Relaxed structures: P63/mmc InSe(0001) on P63/mmc BaAgP(0001)

8 cells of InSe(0001) on 6 of BaAgP(0001), with [11-20] along [1-100]; the film is strained by −3.5% and −3.5% in the plane and +2.1% along its normal. The learned potential PET-MAD placed the film on the substrate, for up to three pairs of terminations. DFT then relaxed up to 6 Å on each side of the interface, with the rest of the substrate held and the rest of the film rigid, and the same atoms of each slab alone.

The interface (30 Ag, 30 Ba, 48 In, 30 P and 48 Se atoms), relaxed in r2SCAN+rVV10:
186
Lattice="0 7.7661 0 -13.4512 0 0 0 0 60.48" pbc="T T F"
Ba -8.97 0.079 6.719
Ba -4.486 0.079 6.719
Ba -0.002 0.079 6.719
Ag -8.97 5.013 8.363
Ag -4.486 5.013 8.363
Ag -0.002 5.013 8.363
P -11.21 6.474 8.413
P -6.726 6.474 8.413
P -2.243 6.474 8.413
Ag -11.209 1.42 8.621
Ag -6.725 1.42 8.621
Ag -2.241 1.42 8.621
P -8.968 2.541 8.762
P -4.484 2.541 8.762
P -0.001 2.541 8.762
Ba -11.211 3.928 10.754
Ba -6.728 3.928 10.754
Ba -2.244 3.928 10.754
Ba -8.97 7.725 10.782
Ba -4.487 7.725 10.782
Ba -0.003 7.725 10.782
P -11.209 1.294 12.987
P -6.726 1.294 12.987
P -2.242 1.294 12.987
Ag -8.967 2.589 12.987
Ag -4.484 2.589 12.987
Ag 0 2.589 12.987
P -8.967 5.177 12.987
P -4.484 5.177 12.987
P 0 5.177 12.987
Ag -11.209 6.472 12.987
Ag -6.726 6.472 12.987
Ag -2.242 6.472 12.987
Ba -8.967 0 15.203
Ba -4.484 0 15.203
Ba 0 0 15.203
Ba -11.209 3.883 15.203
Ba -6.726 3.883 15.203
Ba -2.242 3.883 15.203
Ag -11.209 1.294 17.419
Ag -6.726 1.294 17.419
Ag -2.242 1.294 17.419
P -8.967 2.589 17.419
P -4.484 2.589 17.419
P 0 2.589 17.419
Ag -8.967 5.177 17.419
Ag -4.484 5.177 17.419
Ag 0 5.177 17.419
P -11.209 6.472 17.419
P -6.726 6.472 17.419
P -2.242 6.472 17.419
Ba -8.967 0 19.636
Ba -4.484 0 19.636
Ba 0 0 19.636
Ba -11.209 3.883 19.636
Ba -6.726 3.883 19.636
Ba -2.242 3.883 19.636
P -11.209 1.294 21.852
P -6.726 1.294 21.852
P -2.242 1.294 21.852
Ag -8.967 2.589 21.852
Ag -4.484 2.589 21.852
Ag 0 2.589 21.852
P -8.967 5.177 21.852
P -4.484 5.177 21.852
P 0 5.177 21.852
Ag -11.209 6.472 21.852
Ag -6.726 6.472 21.852
Ag -2.242 6.472 21.852
Ba -4.482 0.048 24.141
Ba -8.956 0.052 24.132
Ba -0.004 0.054 24.124
Ba -11.203 3.843 24.073
Ba -6.718 3.843 24.097
Ba -2.248 3.844 24.091
P -11.202 6.441 26.065
P -6.712 6.439 26.123
P -2.247 6.441 26.125
Ag -0.012 5.284 26.237
P -0.005 2.607 26.346
Ag -8.945 5.276 26.264
Ag -4.477 5.265 26.29
P -8.952 2.611 26.381
P -4.475 2.609 26.399
Ag -11.206 1.156 26.467
Ag -6.719 1.158 26.5
Ag -2.24 1.16 26.491
Ba -11.227 3.973 28.149
Ba -6.698 3.937 28.292
Ba -2.218 3.941 28.279
Se -11.002 7.735 30.906
Se -4.259 7.746 30.888
Se -7.63 1.91 31.003
Se -0.909 1.939 30.958
Se -7.642 5.829 31.029
Se -0.891 5.79 30.98
Se -4.295 3.869 31.054
Se -10.962 3.844 31.341
In -2.074 7.752 32.342
In -12.177 1.78 32.426
In -5.374 1.837 32.383
In -1.995 3.858 32.417
In -12.148 5.916 32.435
In -5.369 5.896 32.392
In -8.832 7.765 32.378
In -8.598 3.858 32.478
In -2.041 7.757 35.139
In -12.132 1.925 35.179
In -5.397 1.93 35.158
In -8.753 3.874 35.205
In -2.038 3.874 35.178
In -12.131 5.823 35.185
In -5.396 5.819 35.163
In -8.763 7.758 35.161
Se -7.64 1.933 36.511
Se -0.914 1.933 36.511
Se -11.003 3.874 36.511
Se -4.277 3.874 36.511
Se -7.64 5.816 36.511
Se -0.914 5.816 36.511
Se -11.003 7.757 36.511
Se -4.277 7.757 36.511
Se -12.122 1.929 39.674
Se -5.397 1.929 39.674
Se -8.76 3.871 39.674
Se -2.034 3.871 39.674
Se -12.122 5.812 39.674
Se -5.397 5.812 39.674
Se -8.76 7.754 39.674
Se -2.034 7.754 39.674
In -7.639 1.929 41.019
In -0.913 1.929 41.019
In -11.002 3.871 41.019
In -4.276 3.871 41.019
In -7.639 5.812 41.019
In -0.913 5.812 41.019
In -11.002 7.754 41.019
In -4.276 7.754 41.019
In -7.643 1.932 43.803
In -0.918 1.932 43.803
In -11.006 3.873 43.803
In -4.28 3.873 43.803
In -7.643 5.815 43.803
In -0.918 5.815 43.803
In -11.006 7.756 43.803
In -4.28 7.756 43.803
Se -12.127 1.932 45.148
Se -5.401 1.932 45.148
Se -8.764 3.873 45.148
Se -2.038 3.873 45.148
Se -12.127 5.815 45.148
Se -5.401 5.815 45.148
Se -8.764 7.756 45.148
Se -2.038 7.756 45.148
Se -7.64 1.938 48.314
Se -0.914 1.938 48.314
Se -11.002 3.879 48.314
Se -4.277 3.879 48.314
Se -7.64 5.821 48.314
Se -0.914 5.821 48.314
Se -11.002 7.762 48.314
Se -4.277 7.762 48.314
In -12.123 1.937 49.656
In -5.398 1.937 49.656
In -8.761 3.879 49.656
In -2.035 3.879 49.656
In -12.123 5.82 49.656
In -5.398 5.82 49.656
In -8.761 7.762 49.656
In -2.035 7.762 49.656
In -12.113 1.934 52.435
In -5.387 1.934 52.435
In -8.75 3.876 52.435
In -2.025 3.876 52.435
In -12.113 5.817 52.435
In -5.387 5.817 52.435
In -8.75 7.759 52.435
In -2.025 7.759 52.435
Se -7.628 1.933 53.78
Se -0.903 1.933 53.78
Se -10.991 3.874 53.78
Se -4.266 3.874 53.78
Se -7.628 5.816 53.78
Se -0.903 5.816 53.78
Se -10.991 7.757 53.78
Se -4.266 7.757 53.78

The strained slab of P63/mmc InSe(0001) alone (48 In and 48 Se atoms), relaxed in r2SCAN+rVV10:
96
Lattice="0 7.7661 0 -13.4512 0 0 0 0 35.84" pbc="T T F"
Se -7.623 1.931 6.553
Se -0.899 1.932 6.554
Se -10.985 3.872 6.554
Se -4.26 3.874 6.554
Se -7.623 5.816 6.554
Se -0.898 5.816 6.553
Se -10.987 7.758 6.553
Se -4.261 7.757 6.553
In -12.109 1.931 7.899
In -5.381 1.933 7.898
In -8.744 3.873 7.899
In -2.019 3.874 7.899
In -12.108 5.816 7.898
In -5.381 5.815 7.899
In -8.746 7.757 7.899
In -2.021 7.757 7.899
In -12.116 1.936 10.678
In -5.391 1.936 10.677
In -8.752 3.877 10.678
In -2.028 3.877 10.677
In -12.116 5.819 10.677
In -5.391 5.819 10.678
In -8.753 7.761 10.678
In -2.027 7.761 10.678
Se -7.633 1.937 12.018
Se -0.907 1.937 12.018
Se -10.995 3.878 12.018
Se -4.27 3.878 12.018
Se -7.633 5.82 12.018
Se -0.907 5.82 12.018
Se -10.995 7.761 12.018
Se -4.27 7.761 12.018
Se -12.115 1.934 15.181
Se -5.389 1.934 15.181
Se -8.752 3.875 15.181
Se -2.027 3.875 15.181
Se -12.115 5.817 15.181
Se -5.389 5.817 15.181
Se -8.752 7.758 15.181
Se -2.027 7.758 15.181
In -7.631 1.933 16.527
In -0.906 1.933 16.527
In -10.994 3.875 16.527
In -4.269 3.875 16.527
In -7.631 5.816 16.527
In -0.906 5.816 16.527
In -10.994 7.758 16.527
In -4.269 7.758 16.527
In -7.636 1.936 19.31
In -0.91 1.936 19.31
In -10.999 3.877 19.31
In -4.273 3.877 19.31
In -7.636 5.819 19.31
In -0.91 5.819 19.31
In -10.999 7.76 19.31
In -4.273 7.76 19.31
Se -12.119 1.936 20.655
Se -5.394 1.936 20.655
Se -8.756 3.877 20.655
Se -2.031 3.877 20.655
Se -12.119 5.819 20.655
Se -5.394 5.819 20.655
Se -8.756 7.76 20.655
Se -2.031 7.76 20.655
Se -10.995 0.001 23.822
Se -4.269 0.001 23.822
Se -7.632 1.942 23.822
Se -0.907 1.942 23.822
Se -10.995 3.884 23.822
Se -4.269 3.884 23.822
Se -7.632 5.825 23.822
Se -0.907 5.825 23.822
In -8.753 0 25.164
In -2.027 0 25.164
In -12.116 1.942 25.164
In -5.39 1.942 25.164
In -8.753 3.883 25.164
In -2.027 3.883 25.164
In -12.116 5.825 25.164
In -5.39 5.825 25.164
In -12.106 1.938 27.942
In -5.38 1.938 27.942
In -8.743 3.88 27.942
In -2.017 3.88 27.942
In -12.106 5.821 27.942
In -5.38 5.821 27.942
In -8.743 7.763 27.942
In -2.017 7.763 27.942
Se -7.621 1.937 29.287
Se -0.895 1.937 29.287
Se -10.984 3.879 29.287
Se -4.258 3.879 29.287
Se -7.621 5.82 29.287
Se -0.895 5.82 29.287
Se -10.984 7.762 29.287
Se -4.258 7.762 29.287
